Relaxed structures: Cmcm La3TaO7(001) on Fd-3m Si(110)

1 cell of La3TaO7(001) on 2 of Si(110), with [110] along [1-1-2]; the film is strained by +2.0% and −2.8% in the plane and +0.9% along its normal. The learned potential PET-MAD placed the film on the substrate, for up to three pairs of terminations. DFT then relaxed up to 6 Å on each side of the interface, with the rest of the substrate held and the rest of the film rigid, and the same atoms of each slab alone.

The interface (4 H, 15 La, 35 O, 48 Si and 5 Ta atoms), relaxed in r2SCAN+rVV10:
107
Lattice="3.8403 5.431 0 -3.8403 5.431 0 0 0 56" pbc="T T F"
H 0.008 2.223 7.115
H -1.909 4.58 7.115
H 1.932 4.58 7.115
H 0.008 7.654 7.115
Si 0.008 1.355 8.332
Si -1.913 5.451 8.331
Si 1.927 5.451 8.331
Si 0.008 6.786 8.332
Si 0.006 2.723 10.231
Si -1.913 4.077 10.23
Si 1.927 4.077 10.23
Si 0.006 8.154 10.231
Si 0.004 1.359 12.143
Si -1.918 5.435 12.145
Si 1.922 5.435 12.145
Si 0.004 6.79 12.143
Si 0 2.716 14.058
Si -1.92 4.073 14.058
Si 1.92 4.073 14.058
Si 0 8.146 14.058
Si 0 1.358 15.978
Si -1.92 5.431 15.978
Si 1.92 5.431 15.978
Si 0 6.789 15.978
Si 0 2.716 17.898
Si -1.92 4.073 17.898
Si 1.92 4.073 17.898
Si 0 8.146 17.898
Si 0 1.358 19.819
Si -1.92 5.431 19.819
Si 1.92 5.431 19.819
Si 0 6.789 19.819
Si 0 2.716 21.739
Si -1.92 4.073 21.739
Si 1.92 4.073 21.739
Si 0 8.146 21.739
Si 0 1.358 23.659
Si -1.92 5.431 23.659
Si 1.92 5.431 23.659
Si 0 6.789 23.659
Si 0.027 2.701 25.555
Si -1.894 4.051 25.601
Si 1.913 4.09 25.57
Si -0.011 8.156 25.604
Si 0.054 1.316 27.434
Si 1.923 5.482 27.459
Si -1.897 5.35 27.579
Si -0.021 6.831 27.571
Si 0.147 2.49 29.42
Si 1.772 4.217 29.404
Si -1.74 3.832 29.47
Si -0.137 8.2 29.559
O -1.373 4.67 30.933
O -0.416 7.235 30.916
La -3.608 5.543 31.46
Ta 0.522 5.495 31.514
O 1.971 6.555 31.955
O 1.018 3.827 32.217
La -1.163 3.074 33.273
O -0.34 5.661 33.35
O 0.515 9.496 33.283
O 0.511 1.405 33.407
La -1.259 7.989 33.402
O 1.691 4.182 35.041
O 1.608 6.959 35.009
La -3.369 5.486 35.317
Ta 0.317 5.547 35.297
O -1.133 4.153 35.503
O -1.176 6.867 35.605
O 0.131 1.511 37.252
La 1.889 3.047 37.252
O 0.761 5.514 37.252
La 1.886 7.994 37.252
O 0.124 9.539 37.252
O -1.133 4.167 38.964
O -1.101 6.889 38.959
La -3.538 5.522 39.208
Ta 0.304 5.519 39.205
O 1.703 4.146 39.457
O 1.743 6.869 39.451
O 0.484 1.503 41.163
La -1.274 3.049 41.163
O -0.151 5.522 41.163
La -1.279 7.99 41.163
O 0.476 9.533 41.162
O 1.703 4.146 42.865
O 1.743 6.871 42.873
La -3.536 5.52 43.117
Ta 0.304 5.52 43.116
O -1.134 4.169 43.362
O -1.098 6.891 43.368
La 1.86 3.041 45.04
La 1.858 7.998 45.036
O 0.112 1.497 45.064
O 0.798 5.514 45.056
O 0.109 9.544 45.066
O -0.983 4.097 46.718
O -0.984 6.94 46.72
La -3.751 5.523 47.084
Ta 0.357 5.518 47.056
O 1.811 4.164 47.283
O 1.81 6.875 47.282
O 0.447 1.726 48.837
La -1.261 3.223 48.832
La -1.261 7.82 48.833
O 0.445 9.313 48.835
O -0.221 5.515 48.906

The strained slab of Cmcm La3TaO7(001) alone (15 La, 35 O and 5 Ta atoms), relaxed in r2SCAN+rVV10:
55
Lattice="3.8403 5.431 0 -3.8403 5.431 0 0 0 32" pbc="T T F"
O -1.228 4.72 7.053
O 2.173 6.546 7.288
O -0.226 7.465 7.417
La 0.022 10.496 7.46
Ta 0.35 5.648 7.575
O 1.548 4.11 7.84
La -1.344 2.855 9.034
O 0.397 1.298 9.206
O -0.145 5.618 9.39
La -1.414 7.908 9.405
O 0.48 9.399 9.437
O 1.771 6.801 11.021
O 1.833 4.139 11.1
Ta 0.305 5.441 11.344
La -3.665 5.463 11.284
O -0.932 3.964 11.428
O -1.119 6.763 11.616
O 0.163 1.451 13.261
La 1.922 2.987 13.261
O 0.793 5.454 13.261
La 1.918 7.934 13.261
O 0.157 9.479 13.261
O -1.101 4.107 14.974
O -1.068 6.829 14.968
La -3.506 5.462 15.218
Ta 0.336 5.459 15.215
O 1.736 4.086 15.467
O 1.776 6.809 15.461
O 0.517 1.443 17.172
La -1.242 2.989 17.172
O -0.118 5.462 17.172
La -1.246 7.93 17.172
O 0.508 9.473 17.171
O 1.735 4.086 18.874
O 1.775 6.811 18.883
La -3.504 5.461 19.126
Ta 0.336 5.46 19.126
O -1.102 4.109 19.371
O -1.066 6.831 19.378
La 1.893 2.981 21.05
La 1.891 7.938 21.045
O 0.144 1.437 21.073
O 0.831 5.455 21.066
O 0.142 9.484 21.076
O -0.95 4.037 22.728
O -0.951 6.88 22.73
La -3.719 5.463 23.093
Ta 0.39 5.458 23.066
O 1.843 4.104 23.293
O 1.842 6.815 23.291
O 0.48 1.667 24.846
La -1.228 3.163 24.842
La -1.228 7.76 24.842
O 0.478 9.253 24.844
O -0.189 5.455 24.915

The interface (4 H, 15 La, 35 O, 48 Si and 5 Ta atoms), relaxed in r2SCAN+rVV10:
107
Lattice="3.8403 5.431 0 -3.8403 5.431 0 0 0 56" pbc="T T F"
H 0.008 2.223 6.973
H -1.909 4.58 6.973
H 1.932 4.58 6.973
H 0.008 7.654 6.973
Si 0.008 1.355 8.19
Si -1.913 5.451 8.189
Si 1.927 5.451 8.189
Si 0.008 6.786 8.19
Si 0.006 2.723 10.089
Si -1.913 4.077 10.088
Si 1.927 4.077 10.088
Si 0.006 8.154 10.089
Si 0.004 1.359 12.002
Si -1.918 5.435 12.003
Si 1.922 5.435 12.003
Si 0.004 6.79 12.002
Si 0 2.716 13.916
Si -1.92 4.073 13.916
Si 1.92 4.073 13.916
Si 0 8.146 13.916
Si 0 1.358 15.836
Si -1.92 5.431 15.836
Si 1.92 5.431 15.836
Si 0 6.789 15.836
Si 0 2.716 17.756
Si -1.92 4.073 17.756
Si 1.92 4.073 17.756
Si 0 8.146 17.756
Si 0 1.358 19.677
Si -1.92 5.431 19.677
Si 1.92 5.431 19.677
Si 0 6.789 19.677
Si 0 2.716 21.597
Si -1.92 4.073 21.597
Si 1.92 4.073 21.597
Si 0 8.146 21.597
Si 0 1.358 23.517
Si -1.92 5.431 23.517
Si 1.92 5.431 23.517
Si 0 6.789 23.517
Si -1.946 4.082 25.401
Si 0.018 8.12 25.407
Si -0.013 2.747 25.471
Si 1.954 4.062 25.498
Si 0.018 6.679 27.24
Si -1.982 5.468 27.266
Si -0.007 1.465 27.465
Si 1.992 5.419 27.483
Si 0.116 7.935 29.144
Si -2.141 4.228 29.209
Si -0.149 3.058 29.319
Si 2.099 3.874 29.379
O -0.311 2.449 30.907
O 2.354 4.144 31.082
La -2.076 6.667 31.062
La 1.671 6.459 31.405
O -0.365 5.667 31.974
O -3.475 5.563 32.716
O 0.987 8.228 32.881
Ta -0.616 9.366 33.082
La -0.315 3.8 33.166
O -1.954 7.935 33.28
O 1.763 5.184 33.567
La -2.853 6.322 35.039
O -0.143 9.34 35.02
O -0.764 2.413 35.114
O -0.788 5.269 35.077
La 0.94 6.871 35.066
O 1.781 2.538 36.763
O 1.813 5.261 36.757
La -0.624 3.893 37.007
Ta -0.623 9.321 37.004
O -3.023 5.24 37.25
O 0.777 7.948 37.256
O -0.451 2.473 38.96
O -0.442 5.305 38.962
La 1.635 6.361 38.962
La -2.201 6.851 38.962
O -1.077 9.324 38.961
O -3.024 5.242 40.672
O 0.777 7.948 40.664
La -0.622 3.892 40.915
Ta -0.622 9.322 40.915
O 1.779 2.54 41.161
O 1.816 5.262 41.167
O -0.802 2.479 42.871
O -0.796 5.313 42.871
La -2.881 6.365 42.871
La 0.963 6.849 42.87
O -0.166 9.316 42.871
O 1.78 5.218 44.51
O -1.925 7.86 44.677
La -0.783 3.879 44.847
Ta -0.656 9.31 44.779
O 0.863 8.005 45.021
O -3.026 5.237 45.094
O -0.493 2.41 46.732
O 2.739 4.036 46.728
La 1.468 6.344 46.736
O -0.554 5.158 46.937
La -2.298 6.741 47.077
O 0.692 8.014 48.282
Ta -0.595 9.492 48.544
La -0.942 3.564 48.673
O -2.651 5.035 48.8
O 2.547 5.812 48.76
O 1.724 3.038 49.041

The strained slab of Cmcm La3TaO7(001) alone (15 La, 35 O and 5 Ta atoms), relaxed in r2SCAN+rVV10:
55
Lattice="3.8403 5.431 0 -3.8403 5.431 0 0 0 32" pbc="T T F"
O -0.465 2.265 7.129
O 2.697 3.889 7.09
O -0.465 5.516 7.128
La 1.688 6.178 7.175
La -2.153 7.032 7.173
O -2.944 5.249 8.702
O 0.898 7.963 8.699
La -0.821 3.891 8.901
Ta -0.551 9.32 8.935
O 1.95 5.304 9.29
O -1.886 7.902 9.289
O -0.796 2.482 10.912
O -0.794 5.301 10.913
La 0.95 6.849 10.949
O -0.095 9.317 10.935
La -2.892 6.363 10.954
O 1.837 5.26 12.629
O -2.036 7.968 12.634
La -0.601 3.892 12.879
Ta -0.599 9.32 12.876
O -3 5.24 13.121
O 0.8 7.948 13.127
O -0.427 2.472 14.832
O -0.418 5.305 14.833
La 1.659 6.361 14.833
La -2.177 6.851 14.833
O -1.054 9.324 14.833
O -3.001 5.242 16.543
O 0.8 7.948 16.535
La -0.599 3.891 16.787
Ta -0.599 9.322 16.786
O 1.839 5.262 17.038
O -2.037 7.971 17.032
O -0.778 2.479 18.742
O -0.772 5.313 18.742
La -2.857 6.364 18.742
La 0.987 6.849 18.742
O -0.142 9.315 18.742
O 1.804 5.218 20.381
O -1.901 7.859 20.548
Ta -0.633 9.31 20.65
La -0.759 3.879 20.718
O 0.887 8.005 20.892
O -3.003 5.236 20.965
O -0.469 2.409 22.603
O 2.762 4.035 22.599
La 1.492 6.344 22.608
O -0.53 5.157 22.808
La -2.275 6.74 22.948
O 0.716 8.014 24.153
Ta -0.571 9.492 24.416
La -0.919 3.564 24.545
O 2.57 5.811 24.631
O -2.628 5.035 24.671
O 1.748 3.037 24.912
